Relaxed structures from a DFT study of SiH3 adsorbed on Si-terminated CoSi2(111) precovered with 1.8 PF3 per nm²

They can include metastable forms and reference structures, such as a clean host or a free molecule. Learned potentials proposed many of the starting structures, and made any amorphous part.

A slab (Co36F6P2Si72), relaxed in rev-vdW-DF2 with the first 54 atoms held:
116
Lattice="11.3475 0 0 -5.6737 9.8272 0 0 0 27.5" pbc="T T F"
Si 0 2.184 6
Si 3.783 2.184 6
Si 7.565 2.184 6
Si -1.891 5.46 6
Si 1.891 5.46 6
Si 5.674 5.46 6
Si -3.782 8.735 6
Si 0 8.735 6
Si 3.783 8.735 6
Co 1.891 1.092 6.772
Co 5.674 1.092 6.772
Co 9.456 1.092 6.772
Co 0 4.368 6.772
Co 3.783 4.368 6.772
Co 7.565 4.368 6.772
Co -1.891 7.643 6.772
Co 1.891 7.643 6.772
Co 5.674 7.643 6.772
Si 0 0 7.544
Si 3.783 0 7.544
Si 7.565 0 7.544
Si -1.891 3.276 7.544
Si 1.891 3.276 7.544
Si 5.674 3.276 7.544
Si -3.783 6.552 7.544
Si 0 6.552 7.544
Si 3.783 6.552 7.544
Si 1.891 1.092 9.088
Si 5.674 1.092 9.088
Si 9.456 1.092 9.088
Si 0 4.368 9.088
Si 3.783 4.368 9.088
Si 7.565 4.368 9.088
Si -1.891 7.643 9.088
Si 1.891 7.643 9.088
Si 5.674 7.643 9.088
Co 0 0 9.861
Co 3.783 0 9.861
Co 7.565 0 9.861
Co -1.891 3.276 9.861
Co 1.891 3.276 9.861
Co 5.674 3.276 9.861
Co -3.783 6.552 9.861
Co 0 6.552 9.861
Co 3.783 6.552 9.861
Si 0 2.184 10.633
Si 3.783 2.184 10.633
Si 7.565 2.184 10.633
Si -1.891 5.46 10.633
Si 1.891 5.46 10.633
Si 5.674 5.46 10.633
Si -3.782 8.735 10.633
Si 0 8.735 10.633
Si 3.783 8.735 10.633
Si -1.858 3.257 12.188
Si 1.904 3.29 12.186
Si 5.666 3.255 12.187
Si 0.013 6.545 12.174
Si 3.797 6.543 12.174
Si -3.768 6.569 12.187
Si -1.859 9.809 12.186
Si 1.903 9.82 12.174
Si 5.668 9.81 12.186
Co 7.578 2.176 12.917
Co -1.878 5.452 12.917
Co 5.688 5.452 12.916
Co 0.04 2.161 12.963
Co 3.766 2.16 12.963
Co 1.904 5.483 12.963
Co 0.037 8.714 12.962
Co 3.769 8.713 12.963
Co -3.77 8.762 12.963
Si 5.683 1.086 13.696
Si 9.464 1.086 13.695
Si 0.009 4.365 13.695
Si 3.792 4.364 13.695
Si 7.574 4.363 13.681
Si -1.881 7.638 13.696
Si 5.682 7.637 13.695
Si 1.899 1.088 13.789
Si 1.898 7.64 13.76
Si 7.566 2.211 15.206
Si -1.914 5.446 15.206
Si 5.699 5.446 15.206
Si 0.021 2.172 15.275
Si 3.764 2.174 15.276
Si 1.891 5.519 15.265
Si 0.052 8.706 15.264
Si 3.732 8.706 15.266
Si -3.782 8.757 15.276
Co 5.673 1.093 15.993
Co 9.456 1.093 15.992
Co 0 4.368 15.992
Co 3.782 4.37 15.991
Co 7.565 4.368 16
Co -1.892 7.644 15.993
Co 5.673 7.644 15.991
Co 1.89 1.093 16.395
Co 1.89 7.645 16.393
Si 1.891 3.384 16.645
Si -1.804 9.777 16.647
Si 5.581 9.775 16.645
Si 7.563 0.119 16.668
Si 5.679 3.283 16.673
Si 9.446 3.282 16.674
Si -0.103 6.494 16.667
Si 3.881 6.496 16.669
Si 7.562 6.544 16.673
P 1.883 1.099 18.465
P 1.886 7.645 18.462
F 0.697 1.785 19.257
F 3.068 1.783 19.259
F 1.887 6.277 19.257
F 0.7 8.327 19.258
F 3.069 8.33 19.258
F -3.793 9.558 19.259

A slab (Co36F6P2Si72), relaxed in rev-vdW-DF2 with the first 54 atoms held:
116
Lattice="11.3475 0 0 -5.6737 9.8272 0 0 0 27.5" pbc="T T F"
Si 0 2.184 6
Si 3.783 2.184 6
Si 7.565 2.184 6
Si -1.891 5.46 6
Si 1.891 5.46 6
Si 5.674 5.46 6
Si -3.782 8.735 6
Si 0 8.735 6
Si 3.783 8.735 6
Co 1.891 1.092 6.772
Co 5.674 1.092 6.772
Co 9.456 1.092 6.772
Co 0 4.368 6.772
Co 3.783 4.368 6.772
Co 7.565 4.368 6.772
Co -1.891 7.643 6.772
Co 1.891 7.643 6.772
Co 5.674 7.643 6.772
Si 0 0 7.544
Si 3.783 0 7.544
Si 7.565 0 7.544
Si -1.891 3.276 7.544
Si 1.891 3.276 7.544
Si 5.674 3.276 7.544
Si -3.783 6.552 7.544
Si 0 6.552 7.544
Si 3.783 6.552 7.544
Si 1.891 1.092 9.088
Si 5.674 1.092 9.088
Si 9.456 1.092 9.088
Si 0 4.368 9.088
Si 3.783 4.368 9.088
Si 7.565 4.368 9.088
Si -1.891 7.643 9.088
Si 1.891 7.643 9.088
Si 5.674 7.643 9.088
Co 0 0 9.861
Co 3.783 0 9.861
Co 7.565 0 9.861
Co -1.891 3.276 9.861
Co 1.891 3.276 9.861
Co 5.674 3.276 9.861
Co -3.783 6.552 9.861
Co 0 6.552 9.861
Co 3.783 6.552 9.861
Si 0 2.184 10.633
Si 3.783 2.184 10.633
Si 7.565 2.184 10.633
Si -1.891 5.46 10.633
Si 1.891 5.46 10.633
Si 5.674 5.46 10.633
Si -3.782 8.735 10.633
Si 0 8.735 10.633
Si 3.783 8.735 10.633
Si 3.788 0.026 12.188
Si -1.861 3.26 12.19
Si 1.902 3.269 12.172
Si 5.654 3.257 12.188
Si 0.028 6.532 12.19
Si 3.791 6.538 12.175
Si 7.561 6.553 12.198
Si -5.658 9.826 12.175
Si 1.895 9.825 12.173
Co 7.569 2.181 12.912
Co -1.877 5.45 12.923
Co 0.003 8.732 12.912
Co 3.787 8.732 12.903
Co 0.038 2.164 12.969
Co 3.755 2.199 13.038
Co 1.926 5.436 12.968
Co 5.657 5.435 12.959
Co -3.77 8.761 12.959
Si 5.679 1.088 13.698
Si 9.459 1.093 13.677
Si 0.011 4.36 13.71
Si 7.572 4.363 13.692
Si -1.885 7.638 13.691
Si 1.891 7.639 13.677
Si 5.674 7.643 13.674
Si 1.891 1.088 13.803
Si 3.785 4.369 13.803
Si 7.576 2.174 15.201
Si -1.883 5.453 15.227
Si 0.014 8.729 15.2
Si 3.738 8.76 15.169
Si 0.007 2.16 15.275
Si 5.652 5.446 15.27
Si 1.913 5.464 15.275
Si -3.783 8.758 15.27
Si 3.752 2.2 15.365
Co 5.668 1.094 15.993
Co 9.443 1.101 15.983
Co 0.012 4.359 16.016
Co 7.564 4.37 15.996
Co -1.895 7.64 15.995
Co 1.876 7.648 15.983
Co 5.663 7.649 15.955
Co 1.879 1.064 16.432
Co 3.797 4.391 16.429
Si 7.561 6.552 16.639
Si 3.771 6.703 16.633
Si 5.536 9.761 16.633
Si 7.556 0.004 16.679
Si 5.781 3.22 16.677
Si 1.815 3.318 16.715
Si 9.439 3.284 16.678
Si -0.017 6.56 16.677
Si -1.789 9.759 16.674
P 1.766 0.803 18.491
P 3.955 4.623 18.488
F 5.094 5.53 19.11
F -4.152 9.191 19.106
F 0.661 1.575 19.318
F 2.74 5.221 19.305
F 2.985 1.165 19.423
F 4.213 3.38 19.424

A slab (Co36F6H3P2Si73), relaxed in rev-vdW-DF2 with the first 54 atoms held:
120
Lattice="11.3475 0 0 -5.6737 9.8272 0 0 0 27.5" pbc="T T F"
Si 0 2.184 6
Si 3.783 2.184 6
Si 7.565 2.184 6
Si -1.891 5.46 6
Si 1.891 5.46 6
Si 5.674 5.46 6
Si -3.782 8.735 6
Si 0 8.735 6
Si 3.783 8.735 6
Co 1.891 1.092 6.772
Co 5.674 1.092 6.772
Co 9.456 1.092 6.772
Co 0 4.368 6.772
Co 3.783 4.368 6.772
Co 7.565 4.368 6.772
Co -1.891 7.643 6.772
Co 1.891 7.643 6.772
Co 5.674 7.643 6.772
Si 0 0 7.544
Si 3.783 0 7.544
Si 7.565 0 7.544
Si -1.891 3.276 7.544
Si 1.891 3.276 7.544
Si 5.674 3.276 7.544
Si -3.783 6.552 7.544
Si 0 6.552 7.544
Si 3.783 6.552 7.544
Si 1.891 1.092 9.088
Si 5.674 1.092 9.088
Si 9.456 1.092 9.088
Si 0 4.368 9.088
Si 3.783 4.368 9.088
Si 7.565 4.368 9.088
Si -1.891 7.643 9.088
Si 1.891 7.643 9.088
Si 5.674 7.643 9.088
Co 0 0 9.861
Co 3.783 0 9.861
Co 7.565 0 9.861
Co -1.891 3.276 9.861
Co 1.891 3.276 9.861
Co 5.674 3.276 9.861
Co -3.783 6.552 9.861
Co 0 6.552 9.861
Co 3.783 6.552 9.861
Si 0 2.184 10.633
Si 3.783 2.184 10.633
Si 7.565 2.184 10.633
Si -1.891 5.46 10.633
Si 1.891 5.46 10.633
Si 5.674 5.46 10.633
Si -3.782 8.735 10.633
Si 0 8.735 10.633
Si 3.783 8.735 10.633
Si 0.007 0.007 12.174
Si 1.917 3.261 12.183
Si 5.679 3.298 12.18
Si 9.446 3.261 12.182
Si -3.766 6.544 12.174
Si 3.776 6.541 12.172
Si 0.006 6.57 12.184
Si -1.905 9.812 12.181
Si 1.918 9.81 12.179
Co 0.009 2.194 12.934
Co -1.872 5.45 12.934
Co 1.885 5.449 12.933
Co 3.815 2.167 12.955
Co 7.546 2.166 12.955
Co 5.676 5.489 12.959
Co -3.801 8.718 12.963
Co 3.814 8.713 12.956
Co 0.007 8.761 12.956
Si 1.895 1.093 13.695
Si 9.461 1.09 13.68
Si -0.001 4.365 13.727
Si 3.783 4.366 13.694
Si 7.569 4.367 13.68
Si -1.886 7.64 13.695
Si 1.893 7.64 13.694
Si 5.672 1.089 13.755
Si 5.677 7.645 13.752
Si -0.011 2.224 15.224
Si -1.867 5.439 15.225
Si 1.852 5.444 15.218
Si 3.815 2.164 15.258
Si 7.504 2.158 15.256
Si 5.667 5.523 15.255
Si -3.835 8.712 15.261
Si 3.827 8.709 15.254
Si -0.007 8.781 15.26
Co 1.884 1.101 15.995
Co 9.443 1.094 15.967
Co 3.776 4.373 15.995
Co 7.552 4.37 15.967
Co -1.896 7.644 15.994
Co 1.887 7.646 15.996
Co -0.007 4.369 16.167
Co 5.662 1.093 16.395
Co 5.669 7.65 16.4
Si 1.931 3.265 16.637
Si 5.67 3.387 16.643
Si 0.002 6.602 16.635
Si 1.977 9.781 16.644
Si -0.012 0.121 16.65
Si 9.377 3.24 16.682
Si -3.692 6.494 16.653
Si 3.68 6.501 16.66
Si -1.995 9.775 16.657
H -1.822 3.327 18.418
Si -0.379 4.132 18.378
P 5.672 1.104 18.46
P 5.667 7.651 18.462
F 6.866 1.794 19.244
H 0.347 3.13 19.223
F 4.496 1.792 19.267
H -0.83 5.258 19.256
F 5.669 6.285 19.264
F -4.495 8.336 19.258
F 4.485 8.335 19.263
F 0.007 9.569 19.267

A slab (Co36F6H3P2Si73), relaxed in rev-vdW-DF2 with the first 54 atoms held:
120
Lattice="11.3475 0 0 -5.6737 9.8272 0 0 0 27.5" pbc="T T F"
Si 0 2.184 6
Si 3.783 2.184 6
Si 7.565 2.184 6
Si -1.891 5.46 6
Si 1.891 5.46 6
Si 5.674 5.46 6
Si -3.782 8.735 6
Si 0 8.735 6
Si 3.783 8.735 6
Co 1.891 1.092 6.772
Co 5.674 1.092 6.772
Co 9.456 1.092 6.772
Co 0 4.368 6.772
Co 3.783 4.368 6.772
Co 7.565 4.368 6.772
Co -1.891 7.643 6.772
Co 1.891 7.643 6.772
Co 5.674 7.643 6.772
Si 0 0 7.544
Si 3.783 0 7.544
Si 7.565 0 7.544
Si -1.891 3.276 7.544
Si 1.891 3.276 7.544
Si 5.674 3.276 7.544
Si -3.783 6.552 7.544
Si 0 6.552 7.544
Si 3.783 6.552 7.544
Si 1.891 1.092 9.088
Si 5.674 1.092 9.088
Si 9.456 1.092 9.088
Si 0 4.368 9.088
Si 3.783 4.368 9.088
Si 7.565 4.368 9.088
Si -1.891 7.643 9.088
Si 1.891 7.643 9.088
Si 5.674 7.643 9.088
Co 0 0 9.861
Co 3.783 0 9.861
Co 7.565 0 9.861
Co -1.891 3.276 9.861
Co 1.891 3.276 9.861
Co 5.674 3.276 9.861
Co -3.783 6.552 9.861
Co 0 6.552 9.861
Co 3.783 6.552 9.861
Si 0 2.184 10.633
Si 3.783 2.184 10.633
Si 7.565 2.184 10.633
Si -1.891 5.46 10.633
Si 1.891 5.46 10.633
Si 5.674 5.46 10.633
Si -3.782 8.735 10.633
Si 0 8.735 10.633
Si 3.783 8.735 10.633
Si 3.788 0.019 12.18
Si -1.885 3.296 12.184
Si 1.89 3.269 12.174
Si 5.687 3.268 12.174
Si 0.024 6.537 12.179
Si 7.551 6.538 12.18
Si 3.787 6.556 12.174
Si -5.648 9.813 12.185
Si 1.877 9.812 12.184
Co -0.002 2.176 12.927
Co 7.579 2.176 12.926
Co 3.788 8.741 12.927
Co 3.788 2.21 12.963
Co 1.92 5.443 12.961
Co 5.654 5.442 12.963
Co -1.886 5.488 12.959
Co -3.751 8.717 12.958
Co -0.022 8.717 12.959
Si 1.892 1.091 13.692
Si 5.678 1.091 13.692
Si 9.458 1.091 13.712
Si 0.002 4.366 13.693
Si 7.567 4.365 13.693
Si 1.894 7.643 13.693
Si 5.675 7.643 13.692
Si 3.782 4.368 13.753
Si -1.891 7.643 13.761
Si -0.039 2.17 15.213
Si 7.59 2.169 15.212
Si 3.775 8.776 15.213
Si 3.774 2.246 15.26
Si 1.934 5.435 15.259
Si 5.616 5.435 15.261
Si -1.9 5.505 15.262
Si -3.752 8.718 15.261
Si -0.044 8.72 15.262
Co 1.881 1.097 15.992
Co 5.667 1.098 15.991
Co -0.01 4.371 15.993
Co 7.556 4.37 15.992
Co 1.883 7.651 15.993
Co 5.664 7.65 15.992
Co 9.448 1.097 16.127
Co 3.773 4.373 16.401
Co -1.9 7.649 16.398
Si 3.774 0.112 16.647
Si -1.901 3.318 16.636
Si 0.081 6.505 16.648
Si 7.464 6.503 16.647
Si -5.65 9.814 16.636
Si 1.85 9.815 16.636
Si 1.783 3.224 16.658
Si 5.762 3.225 16.658
Si 3.773 6.67 16.658
Si 9.45 1.096 18.502
P 3.771 4.375 18.466
P -1.906 7.652 18.466
H -0.692 1.786 19.081
H 8.25 1.793 19.084
H 3.773 9.533 19.081
F 3.772 3.007 19.26
F 2.586 5.058 19.261
F 4.956 5.059 19.26
F -1.906 6.283 19.258
F -3.091 8.336 19.257
F -0.721 8.336 19.259

A slab (Co36F6H3P2Si73), relaxed in rev-vdW-DF2 with the first 54 atoms held:
120
Lattice="11.3475 0 0 -5.6737 9.8272 0 0 0 27.5" pbc="T T F"
Si 0 2.184 6
Si 3.783 2.184 6
Si 7.565 2.184 6
Si -1.891 5.46 6
Si 1.891 5.46 6
Si 5.674 5.46 6
Si -3.782 8.735 6
Si 0 8.735 6
Si 3.783 8.735 6
Co 1.891 1.092 6.772
Co 5.674 1.092 6.772
Co 9.456 1.092 6.772
Co 0 4.368 6.772
Co 3.783 4.368 6.772
Co 7.565 4.368 6.772
Co -1.891 7.643 6.772
Co 1.891 7.643 6.772
Co 5.674 7.643 6.772
Si 0 0 7.544
Si 3.783 0 7.544
Si 7.565 0 7.544
Si -1.891 3.276 7.544
Si 1.891 3.276 7.544
Si 5.674 3.276 7.544
Si -3.783 6.552 7.544
Si 0 6.552 7.544
Si 3.783 6.552 7.544
Si 1.891 1.092 9.088
Si 5.674 1.092 9.088
Si 9.456 1.092 9.088
Si 0 4.368 9.088
Si 3.783 4.368 9.088
Si 7.565 4.368 9.088
Si -1.891 7.643 9.088
Si 1.891 7.643 9.088
Si 5.674 7.643 9.088
Co 0 0 9.861
Co 3.783 0 9.861
Co 7.565 0 9.861
Co -1.891 3.276 9.861
Co 1.891 3.276 9.861
Co 5.674 3.276 9.861
Co -3.783 6.552 9.861
Co 0 6.552 9.861
Co 3.783 6.552 9.861
Si 0 2.184 10.633
Si 3.783 2.184 10.633
Si 7.565 2.184 10.633
Si -1.891 5.46 10.633
Si 1.891 5.46 10.633
Si 5.674 5.46 10.633
Si -3.782 8.735 10.633
Si 0 8.735 10.633
Si 3.783 8.735 10.633
Si -1.875 3.288 12.188
Si 1.876 3.253 12.186
Si 5.693 3.259 12.188
Si 0.006 6.542 12.166
Si -3.779 6.562 12.175
Si 3.793 6.572 12.182
Si -5.646 9.817 12.183
Si -1.89 9.825 12.169
Si 1.883 9.817 12.182
Co 3.777 2.172 12.93
Co 1.899 5.452 12.905
Co 5.682 5.46 12.917
Co -0.017 8.713 12.945
Co -0.008 2.157 12.994
Co 7.6 2.168 12.96
Co -1.889 5.486 12.957
Co -3.753 8.735 12.985
Co 3.791 8.765 12.959
Si 5.675 1.086 13.676
Si 0.004 4.37 13.684
Si 3.783 4.364 13.675
Si 7.567 4.37 13.692
Si -1.89 7.645 13.744
Si 1.897 7.642 13.678
Si 5.676 7.644 13.7
Si 1.898 1.093 13.755
Si 9.461 1.091 13.782
Si 3.775 2.216 15.217
Si 1.911 5.478 15.178
Si 5.636 5.453 15.203
Si -0.033 8.693 15.23
Si -0.008 2.178 15.309
Si 7.581 2.176 15.265
Si -1.902 5.526 15.252
Si -3.748 8.718 15.283
Si 3.769 8.763 15.267
Co 5.67 1.09 15.964
Co -0.012 4.386 15.973
Co 3.763 4.371 15.992
Co 7.551 4.374 15.992
Co 1.887 7.65 15.983
Co 5.664 7.654 16.005
Co 1.903 1.097 16.173
Co 9.448 1.107 16.409
Co -1.895 7.643 16.394
Si 3.837 0.067 16.61
Si -1.899 3.4 16.631
Si 1.786 9.772 16.641
Si 5.652 3.283 16.655
Si 1.861 3.373 16.703
Si 0.103 6.499 16.66
Si 3.771 6.545 16.669
Si 7.453 6.495 16.669
Si -5.635 9.763 16.657
Si 2.17 1.539 18.396
P 9.298 1.168 18.467
H 1.759 3.11 18.49
P -1.87 7.62 18.452
H 3.537 1.694 18.994
F 8.01 1.758 19.174
F -0.995 2.003 19.312
F -1.903 6.26 19.26
F -3.038 8.341 19.26
F -0.676 8.285 19.252
F 3.723 9.664 19.318
H 1.262 0.979 19.437

A slab (Co36F6H3P2Si73), relaxed in rev-vdW-DF2 with the first 54 atoms held:
120
Lattice="11.3475 0 0 -5.6737 9.8272 0 0 0 27.5" pbc="T T F"
Si 0 2.184 6
Si 3.783 2.184 6
Si 7.565 2.184 6
Si -1.891 5.46 6
Si 1.891 5.46 6
Si 5.674 5.46 6
Si -3.782 8.735 6
Si 0 8.735 6
Si 3.783 8.735 6
Co 1.891 1.092 6.772
Co 5.674 1.092 6.772
Co 9.456 1.092 6.772
Co 0 4.368 6.772
Co 3.783 4.368 6.772
Co 7.565 4.368 6.772
Co -1.891 7.643 6.772
Co 1.891 7.643 6.772
Co 5.674 7.643 6.772
Si 0 0 7.544
Si 3.783 0 7.544
Si 7.565 0 7.544
Si -1.891 3.276 7.544
Si 1.891 3.276 7.544
Si 5.674 3.276 7.544
Si -3.783 6.552 7.544
Si 0 6.552 7.544
Si 3.783 6.552 7.544
Si 1.891 1.092 9.088
Si 5.674 1.092 9.088
Si 9.456 1.092 9.088
Si 0 4.368 9.088
Si 3.783 4.368 9.088
Si 7.565 4.368 9.088
Si -1.891 7.643 9.088
Si 1.891 7.643 9.088
Si 5.674 7.643 9.088
Co 0 0 9.861
Co 3.783 0 9.861
Co 7.565 0 9.861
Co -1.891 3.276 9.861
Co 1.891 3.276 9.861
Co 5.674 3.276 9.861
Co -3.783 6.552 9.861
Co 0 6.552 9.861
Co 3.783 6.552 9.861
Si 0 2.184 10.633
Si 3.783 2.184 10.633
Si 7.565 2.184 10.633
Si -1.891 5.46 10.633
Si 1.891 5.46 10.633
Si 5.674 5.46 10.633
Si -3.782 8.735 10.633
Si 0 8.735 10.633
Si 3.783 8.735 10.633
Si 3.792 0.015 12.187
Si -1.884 3.273 12.175
Si 1.882 3.26 12.184
Si 5.701 3.261 12.186
Si 0.026 6.535 12.187
Si 7.553 6.534 12.172
Si 3.793 6.565 12.185
Si -5.658 9.818 12.173
Si 1.903 9.823 12.169
Co -1.884 5.455 12.928
Co -3.772 8.728 12.929
Co 0.017 8.734 12.913
Co -0.018 2.163 12.967
Co 3.788 2.208 12.967
Co 7.598 2.16 12.955
Co 1.922 5.44 12.967
Co 5.653 5.438 12.974
Co 3.79 8.762 12.955
Si 1.895 1.086 13.693
Si 5.68 1.092 13.691
Si 0.002 4.364 13.691
Si 7.57 4.362 13.681
Si -1.88 7.644 13.661
Si 1.9 7.642 13.69
Si 5.677 7.642 13.682
Si 9.457 1.089 13.755
Si 3.784 4.365 13.782
Si -1.906 5.499 15.224
Si -3.76 8.707 15.225
Si -0.006 8.735 15.194
Si -0.058 2.155 15.264
Si 3.784 2.21 15.278
Si 7.615 2.153 15.254
Si 1.914 5.452 15.278
Si 5.647 5.45 15.298
Si 3.778 8.799 15.255
Co 1.885 1.092 15.991
Co 5.681 1.101 15.992
Co -0.007 4.371 15.99
Co 7.56 4.357 15.963
Co -1.864 7.665 15.958
Co 1.898 7.653 15.989
Co 5.656 7.653 15.965
Co 9.451 1.095 16.395
Co 3.767 4.364 16.398
Si 3.789 0.009 16.636
Si 1.789 3.222 16.632
Si 5.756 3.233 16.644
Si -1.903 3.389 16.645
Si 0.006 6.565 16.638
Si 3.78 6.656 16.646
Si -5.586 9.772 16.648
Si 7.56 6.555 16.697
Si 1.79 9.775 16.671
P 9.459 1.101 18.462
P 3.711 4.334 18.466
Si -3.297 6.852 18.989
F -0.699 1.788 19.247
F 3.694 2.955 19.241
F 2.511 5.012 19.243
F 8.28 1.787 19.265
F 4.878 5.003 19.298
H -1.989 6.194 19.29
H -3.216 8.317 19.275
F 3.792 9.564 19.264
H 6.986 6.243 19.839

A slab (Co36F6H3P2Si73), relaxed in rev-vdW-DF2 with the first 54 atoms held:
120
Lattice="11.3475 0 0 -5.6737 9.8272 0 0 0 27.5" pbc="T T F"
Si 0 2.184 6
Si 3.783 2.184 6
Si 7.565 2.184 6
Si -1.891 5.46 6
Si 1.891 5.46 6
Si 5.674 5.46 6
Si -3.782 8.735 6
Si 0 8.735 6
Si 3.783 8.735 6
Co 1.891 1.092 6.772
Co 5.674 1.092 6.772
Co 9.456 1.092 6.772
Co 0 4.368 6.772
Co 3.783 4.368 6.772
Co 7.565 4.368 6.772
Co -1.891 7.643 6.772
Co 1.891 7.643 6.772
Co 5.674 7.643 6.772
Si 0 0 7.544
Si 3.783 0 7.544
Si 7.565 0 7.544
Si -1.891 3.276 7.544
Si 1.891 3.276 7.544
Si 5.674 3.276 7.544
Si -3.783 6.552 7.544
Si 0 6.552 7.544
Si 3.783 6.552 7.544
Si 1.891 1.092 9.088
Si 5.674 1.092 9.088
Si 9.456 1.092 9.088
Si 0 4.368 9.088
Si 3.783 4.368 9.088
Si 7.565 4.368 9.088
Si -1.891 7.643 9.088
Si 1.891 7.643 9.088
Si 5.674 7.643 9.088
Co 0 0 9.861
Co 3.783 0 9.861
Co 7.565 0 9.861
Co -1.891 3.276 9.861
Co 1.891 3.276 9.861
Co 5.674 3.276 9.861
Co -3.783 6.552 9.861
Co 0 6.552 9.861
Co 3.783 6.552 9.861
Si 0 2.184 10.633
Si 3.783 2.184 10.633
Si 7.565 2.184 10.633
Si -1.891 5.46 10.633
Si 1.891 5.46 10.633
Si 5.674 5.46 10.633
Si -3.782 8.735 10.633
Si 0 8.735 10.633
Si 3.783 8.735 10.633
Si 0.005 0.02 12.175
Si 1.912 3.265 12.181
Si 5.68 3.301 12.175
Si 9.447 3.266 12.174
Si -3.758 6.542 12.175
Si 3.767 6.539 12.169
Si 0.003 6.57 12.181
Si -1.909 9.813 12.177
Si 1.917 9.814 12.175
Co 1.877 5.448 12.942
Co 3.811 8.711 12.948
Co 0.006 2.209 12.96
Co 3.812 2.169 12.951
Co 7.55 2.171 12.96
Co -1.864 5.446 12.959
Co 5.671 5.492 12.95
Co -3.804 8.72 12.96
Co 0.003 8.762 12.951
Si 1.891 1.095 13.691
Si 5.673 1.092 13.736
Si 9.459 1.085 13.665
Si 3.783 4.367 13.688
Si 7.562 4.372 13.667
Si -1.889 7.641 13.69
Si 1.891 7.645 13.689
Si 5.673 7.645 13.739
Si 0.004 4.372 13.76
Si 3.822 2.158 15.246
Si 1.864 5.455 15.223
Si 5.665 5.526 15.245
Si 3.826 8.71 15.243
Si -0.012 8.797 15.246
Si 7.496 2.158 15.259
Si -0.034 2.261 15.262
Si -1.85 5.408 15.262
Si -3.846 8.71 15.253
Co 9.434 1.085 15.941
Co 7.537 4.371 15.944
Co 1.875 1.095 15.987
Co 3.78 4.38 15.991
Co -1.908 7.647 15.985
Co 1.891 7.654 15.992
Co 0.058 4.413 16.281
Co 5.653 1.092 16.398
Co 5.662 7.649 16.397
Si -0.022 0.114 16.627
Si 1.985 3.224 16.62
Si 5.664 3.382 16.632
Si -3.704 6.494 16.632
Si -0.009 6.677 16.617
Si -1.999 9.777 16.642
Si 1.968 9.785 16.633
Si 9.332 3.215 16.727
Si 3.686 6.509 16.654
H 0.564 4.734 17.751
P 5.663 1.102 18.461
Si -0.771 3.926 18.494
P 5.675 7.659 18.458
F 6.857 1.792 19.245
F -4.484 8.352 19.243
F 4.487 1.789 19.267
H -0.017 2.925 19.304
H -1.264 5.068 19.318
F 5.685 6.297 19.267
F 4.495 8.344 19.264
F -0.002 9.566 19.267

A slab (Co36F6P2Si72), relaxed in rev-vdW-DF2 with the first 54 atoms held:
116
Lattice="11.3475 0 0 -5.6737 9.8272 0 0 0 27.5" pbc="T T F"
Si 0 2.184 6
Si 3.783 2.184 6
Si 7.565 2.184 6
Si -1.891 5.46 6
Si 1.891 5.46 6
Si 5.674 5.46 6
Si -3.782 8.735 6
Si 0 8.735 6
Si 3.783 8.735 6
Co 1.891 1.092 6.772
Co 5.674 1.092 6.772
Co 9.456 1.092 6.772
Co 0 4.368 6.772
Co 3.783 4.368 6.772
Co 7.565 4.368 6.772
Co -1.891 7.643 6.772
Co 1.891 7.643 6.772
Co 5.674 7.643 6.772
Si 0 0 7.544
Si 3.783 0 7.544
Si 7.565 0 7.544
Si -1.891 3.276 7.544
Si 1.891 3.276 7.544
Si 5.674 3.276 7.544
Si -3.783 6.552 7.544
Si 0 6.552 7.544
Si 3.783 6.552 7.544
Si 1.891 1.092 9.088
Si 5.674 1.092 9.088
Si 9.456 1.092 9.088
Si 0 4.368 9.088
Si 3.783 4.368 9.088
Si 7.565 4.368 9.088
Si -1.891 7.643 9.088
Si 1.891 7.643 9.088
Si 5.674 7.643 9.088
Co 0 0 9.861
Co 3.783 0 9.861
Co 7.565 0 9.861
Co -1.891 3.276 9.861
Co 1.891 3.276 9.861
Co 5.674 3.276 9.861
Co -3.783 6.552 9.861
Co 0 6.552 9.861
Co 3.783 6.552 9.861
Si 0 2.184 10.633
Si 3.783 2.184 10.633
Si 7.565 2.184 10.633
Si -1.891 5.46 10.633
Si 1.891 5.46 10.633
Si 5.674 5.46 10.633
Si -3.782 8.735 10.633
Si 0 8.735 10.633
Si 3.783 8.735 10.633
Si 3.795 0.014 12.186
Si -1.877 3.293 12.187
Si 1.904 3.269 12.174
Si 5.689 3.267 12.174
Si 0.032 6.533 12.186
Si 3.795 6.544 12.174
Si 7.559 6.534 12.186
Si -5.64 9.808 12.188
Si 1.884 9.806 12.187
Co 0.014 2.176 12.916
Co 7.579 2.175 12.916
Co 3.796 8.727 12.916
Co 3.796 2.207 12.962
Co 1.929 5.438 12.961
Co 5.66 5.437 12.962
Co -1.879 5.485 12.962
Co -3.743 8.713 12.962
Co -0.016 8.711 12.962
Si 1.901 1.089 13.694
Si 5.684 1.088 13.693
Si 9.466 1.087 13.68
Si 0.01 4.362 13.695
Si 7.573 4.361 13.694
Si 1.901 7.637 13.695
Si 5.681 7.637 13.694
Si 3.789 4.364 13.761
Si -1.884 7.639 13.788
Si -0.022 2.169 15.205
Si 7.591 2.169 15.205
Si 3.784 8.762 15.205
Si 3.783 2.242 15.264
Si 1.944 5.429 15.263
Si 5.624 5.43 15.264
Si -1.89 5.48 15.275
Si -3.761 8.723 15.274
Si -0.018 8.724 15.275
Co 1.892 1.091 15.991
Co 5.673 1.092 15.989
Co 9.456 1.092 15.999
Co 0.001 4.367 15.992
Co 7.564 4.368 15.99
Co 1.892 7.643 15.992
Co 5.675 7.643 15.991
Co 3.782 4.368 16.391
Co -1.891 7.643 16.392
Si 3.782 0.106 16.645
Si 0.09 6.5 16.645
Si 7.473 6.498 16.645
Si 7.571 0.006 16.672
Si 11.338 0.006 16.674
Si 1.789 3.217 16.668
Si 5.774 3.218 16.667
Si 9.454 3.268 16.672
Si 3.782 6.67 16.668
P 3.781 4.369 18.459
P -1.894 7.645 18.461
F 3.783 3.001 19.254
F 2.598 5.051 19.257
F 4.966 5.052 19.254
F -1.893 6.276 19.253
F -3.079 8.328 19.256
F -0.709 8.328 19.253
